Relaxed structures: Fm-3m Ag(111) on P-3m1 Sm2O2Se(01-11)

17 cells of Ag(111) on 4 of Sm2O2Se(01-11), with [2-31] along [2-1-10]; the film is strained by +3.3% and −4.3% in the plane and +0.6% along its normal. The learned potential PET-MAD placed the film on the substrate, for up to three pairs of terminations. DFT then relaxed up to 6 Å on each side of the interface, with the rest of the substrate held and the rest of the film rigid, and the same atoms of each slab alone.

The interface (Ag85O48Se24Sm48), relaxed in r2SCAN+rVV10:
205
Lattice="-7.8536 0 0 0 -15.439 0 0 0 40.96" pbc="T T F"
O -3.928 -12.352 6.612
O -0.001 -12.352 6.612
O -5.891 -4.633 6.612
O -1.965 -4.633 6.612
Se -5.89 -8.044 7.031
Se -1.963 -8.044 7.031
Se -3.927 -0.324 7.031
Se 0 -0.324 7.031
Sm -5.892 -13.311 7.134
Sm -1.965 -13.311 7.134
Sm -3.929 -5.592 7.134
Sm -0.002 -5.592 7.134
Sm -3.928 -10.333 7.49
Sm -0.001 -10.333 7.49
Sm -5.891 -2.613 7.49
Sm -1.965 -2.613 7.49
O -5.891 -11.273 8.186
O -1.964 -11.273 8.186
O -3.927 -3.553 8.186
O -0.001 -3.553 8.186
O -5.889 -13.872 9.303
O -1.962 -13.872 9.303
O -7.852 -6.153 9.303
O -3.925 -6.153 9.303
Sm -3.927 -14.877 9.974
Sm -0.001 -14.877 9.974
Sm -5.891 -7.157 9.974
Sm -1.964 -7.157 9.974
Se -3.928 -9.474 10.19
Se -0.001 -9.474 10.19
Se -5.891 -1.754 10.19
Se -1.965 -1.754 10.19
Sm -5.889 -11.817 10.331
Sm -1.962 -11.817 10.331
Sm -7.852 -4.098 10.331
Sm -3.925 -4.098 10.331
O -7.852 -12.798 11.006
O -3.925 -12.798 11.006
O -5.889 -5.079 11.006
O -1.962 -5.079 11.006
O -3.927 -15.335 12.198
O 0 -15.335 12.198
O -5.89 -7.616 12.198
O -1.963 -7.616 12.198
Sm -3.927 -8.646 12.955
Sm 0 -8.646 12.955
Sm -5.89 -0.927 12.955
Sm -1.963 -0.927 12.955
Se -5.89 -10.945 13.09
Se -1.963 -10.945 13.09
Se -3.927 -3.225 13.09
Se 0 -3.225 13.09
Sm -3.927 -13.243 13.225
Sm 0 -13.243 13.225
Sm -5.89 -5.524 13.225
Sm -1.963 -5.524 13.225
O -5.89 -14.274 13.982
O -1.963 -14.274 13.982
O -3.927 -6.554 13.982
O 0 -6.554 13.982
O -3.927 -9.114 15.251
O 0 -9.114 15.251
O -5.89 -1.394 15.251
O -1.963 -1.394 15.251
Sm -5.89 -10.144 16.008
Sm -1.963 -10.144 16.008
Sm -3.927 -2.425 16.008
Sm 0 -2.425 16.008
Se -3.927 -12.443 16.143
Se 0 -12.443 16.143
Se -5.89 -4.723 16.143
Se -1.963 -4.723 16.143
Sm -5.89 -14.741 16.278
Sm -1.963 -14.741 16.278
Sm -3.927 -7.022 16.278
Sm 0 -7.022 16.278
O -5.89 -8.052 17.035
O -1.963 -8.052 17.035
O -3.927 -0.333 17.035
O 0 -0.333 17.035
O -5.891 -10.604 18.294
O -1.956 -10.604 18.29
O -7.852 -2.886 18.29
O -3.923 -2.886 18.293
Sm -7.85 -11.638 19.036
Sm -3.924 -11.64 19.024
Sm -5.889 -3.921 19.027
Sm -1.959 -3.919 19.032
Se -5.887 -13.948 19.198
Se -1.96 -13.948 19.197
Se -3.92 -6.229 19.199
Se -0.001 -6.232 19.2
Sm -5.89 -8.516 19.335
Sm -1.956 -8.516 19.331
Sm -7.85 -0.795 19.331
Sm -3.924 -0.799 19.336
O -3.916 -9.527 20.044
O -5.891 -1.812 20.049
O -0.003 -9.53 20.07
O -1.956 -1.81 20.059
O -3.927 -12.157 21.25
O -7.844 -12.148 21.269
O -5.895 -4.431 21.257
O -1.952 -4.439 21.26
Sm -3.927 -5.379 22.049
Sm -5.885 -13.099 22.064
Sm -1.962 -13.102 22.052
Sm -7.847 -5.378 22.069
Sm -7.844 -10.046 22.332
Sm -3.922 -10.038 22.294
Se -5.883 -7.682 22.345
Sm -5.892 -2.32 22.305
Sm -1.952 -2.324 22.317
Se -7.85 -15.398 22.396
Se -3.928 -15.401 22.402
Se -1.965 -7.676 22.507
O -5.871 -10.997 22.84
O -1.969 -11.011 22.823
O -3.923 -3.275 22.791
O -7.851 -3.293 22.867
Ag -7.003 -15.248 25.076
Ag -5.623 -7.989 25.085
Ag -0.528 -7.062 25.129
Ag -4.231 -0.716 25.112
Ag -1.919 -14.322 25.216
Ag -4.682 -13.438 25.205
Ag -7.487 -12.534 25.229
Ag -2.395 -11.605 25.159
Ag -5.215 -10.739 25.215
Ag -2.849 -8.872 25.231
Ag -3.306 -6.154 25.224
Ag -6.076 -5.269 25.196
Ag -1.012 -4.342 25.201
Ag -3.798 -3.452 25.168
Ag -0.096 -9.792 25.434
Ag -6.582 -2.549 25.359
Ag -1.478 -1.606 25.385
Ag -6.285 -13.736 27.538
Ag -3.984 -11.911 27.547
Ag -4.467 -9.187 27.511
Ag -7.684 -5.548 27.537
Ag -5.819 -0.988 27.527
Ag -3.506 -14.648 27.565
Ag -1.227 -12.802 27.564
Ag -6.751 -11.015 27.627
Ag -1.725 -10.097 27.619
Ag -7.187 -8.239 27.574
Ag -2.11 -7.364 27.571
Ag -4.894 -6.479 27.552
Ag -2.604 -4.636 27.556
Ag -5.364 -3.751 27.588
Ag -0.308 -2.833 27.642
Ag -3.111 -1.928 27.573
Ag -0.713 -0.075 27.584
Ag -5.126 -14.923 29.918
Ag -0.045 -14.015 29.918
Ag -2.816 -13.107 29.918
Ag -5.588 -12.199 29.918
Ag -0.506 -11.29 29.918
Ag -3.278 -10.382 29.918
Ag -6.05 -9.474 29.918
Ag -0.969 -8.566 29.918
Ag -3.74 -7.658 29.918
Ag -6.512 -6.75 29.918
Ag -1.431 -5.841 29.918
Ag -4.202 -4.933 29.918
Ag -6.974 -4.025 29.918
Ag -1.892 -3.117 29.918
Ag -4.664 -2.209 29.918
Ag -7.436 -1.301 29.918
Ag -2.354 -0.392 29.918
Ag -6.735 -15.224 32.269
Ag -1.653 -14.316 32.269
Ag -4.425 -13.408 32.269
Ag -7.197 -12.5 32.269
Ag -2.115 -11.591 32.269
Ag -4.887 -10.683 32.269
Ag -7.659 -9.775 32.269
Ag -2.577 -8.867 32.269
Ag -5.349 -7.959 32.269
Ag -0.268 -7.051 32.269
Ag -3.039 -6.142 32.269
Ag -5.811 -5.234 32.269
Ag -0.73 -4.326 32.269
Ag -3.501 -3.418 32.269
Ag -6.273 -2.51 32.269
Ag -1.192 -1.601 32.269
Ag -3.963 -0.693 32.269
Ag -3.264 -14.61 34.641
Ag -6.035 -13.702 34.641
Ag -0.954 -12.794 34.641
Ag -3.726 -11.886 34.641
Ag -6.497 -10.978 34.641
Ag -1.416 -10.069 34.641
Ag -4.188 -9.161 34.641
Ag -6.959 -8.253 34.641
Ag -1.878 -7.345 34.641
Ag -4.65 -6.437 34.641
Ag -7.421 -5.529 34.641
Ag -2.34 -4.62 34.641
Ag -5.111 -3.712 34.641
Ag -0.03 -2.804 34.641
Ag -2.802 -1.896 34.641
Ag -5.573 -0.988 34.641
Ag -0.492 -0.08 34.641

The strained slab of Fm-3m Ag(111) alone (Ag85), relaxed in r2SCAN+rVV10:
85
Lattice="-7.8536 0 0 0 -15.439 0 0 0 23.04" pbc="T T F"
Ag -6.977 -15.276 6.799
Ag -1.893 -14.366 6.798
Ag -4.663 -13.458 6.798
Ag -7.435 -12.551 6.797
Ag -2.354 -11.642 6.797
Ag -5.126 -10.735 6.798
Ag -0.045 -9.826 6.797
Ag -2.817 -8.917 6.798
Ag -5.588 -8.01 6.798
Ag -0.506 -7.101 6.798
Ag -3.278 -6.192 6.799
Ag -6.051 -5.285 6.798
Ag -0.967 -4.376 6.796
Ag -3.74 -3.469 6.798
Ag -6.512 -2.561 6.796
Ag -1.431 -1.653 6.797
Ag -4.203 -0.744 6.799
Ag -3.505 -14.665 9.169
Ag -6.278 -13.757 9.167
Ag -1.195 -12.848 9.166
Ag -3.967 -11.941 9.168
Ag -6.74 -11.033 9.169
Ag -1.658 -10.124 9.169
Ag -4.431 -9.216 9.169
Ag -7.202 -8.306 9.168
Ag -2.12 -7.399 9.168
Ag -4.891 -6.492 9.169
Ag -7.664 -5.583 9.168
Ag -2.583 -4.675 9.169
Ag -5.355 -3.768 9.17
Ag -0.274 -2.86 9.169
Ag -3.046 -1.951 9.171
Ag -5.817 -1.043 9.17
Ag -0.735 -0.135 9.168
Ag -5.117 -14.963 11.521
Ag -0.036 -14.055 11.521
Ag -2.807 -13.147 11.521
Ag -5.579 -12.239 11.521
Ag -0.498 -11.331 11.521
Ag -3.269 -10.422 11.521
Ag -6.041 -9.514 11.521
Ag -0.96 -8.606 11.521
Ag -3.731 -7.698 11.521
Ag -6.503 -6.79 11.521
Ag -1.421 -5.882 11.521
Ag -4.193 -4.973 11.521
Ag -6.965 -4.065 11.521
Ag -1.883 -3.157 11.521
Ag -4.655 -2.249 11.521
Ag -7.427 -1.341 11.521
Ag -2.345 -0.432 11.521
Ag -6.726 -15.264 13.871
Ag -1.644 -14.356 13.871
Ag -4.416 -13.448 13.871
Ag -7.188 -12.54 13.871
Ag -2.106 -11.632 13.871
Ag -4.878 -10.723 13.871
Ag -7.65 -9.815 13.871
Ag -2.568 -8.907 13.871
Ag -5.34 -7.999 13.871
Ag -0.259 -7.091 13.871
Ag -3.03 -6.183 13.871
Ag -5.802 -5.274 13.871
Ag -0.721 -4.366 13.871
Ag -3.492 -3.458 13.871
Ag -6.264 -2.55 13.871
Ag -1.183 -1.642 13.871
Ag -3.954 -0.734 13.871
Ag -3.255 -14.651 16.244
Ag -6.026 -13.742 16.244
Ag -0.945 -12.834 16.244
Ag -3.716 -11.926 16.244
Ag -6.488 -11.018 16.244
Ag -1.407 -10.11 16.244
Ag -4.179 -9.201 16.244
Ag -6.95 -8.293 16.244
Ag -1.869 -7.385 16.244
Ag -4.641 -6.477 16.244
Ag -7.412 -5.569 16.244
Ag -2.331 -4.661 16.244
Ag -5.102 -3.753 16.244
Ag -0.021 -2.844 16.244
Ag -2.793 -1.936 16.244
Ag -5.564 -1.028 16.244
Ag -0.483 -0.12 16.244
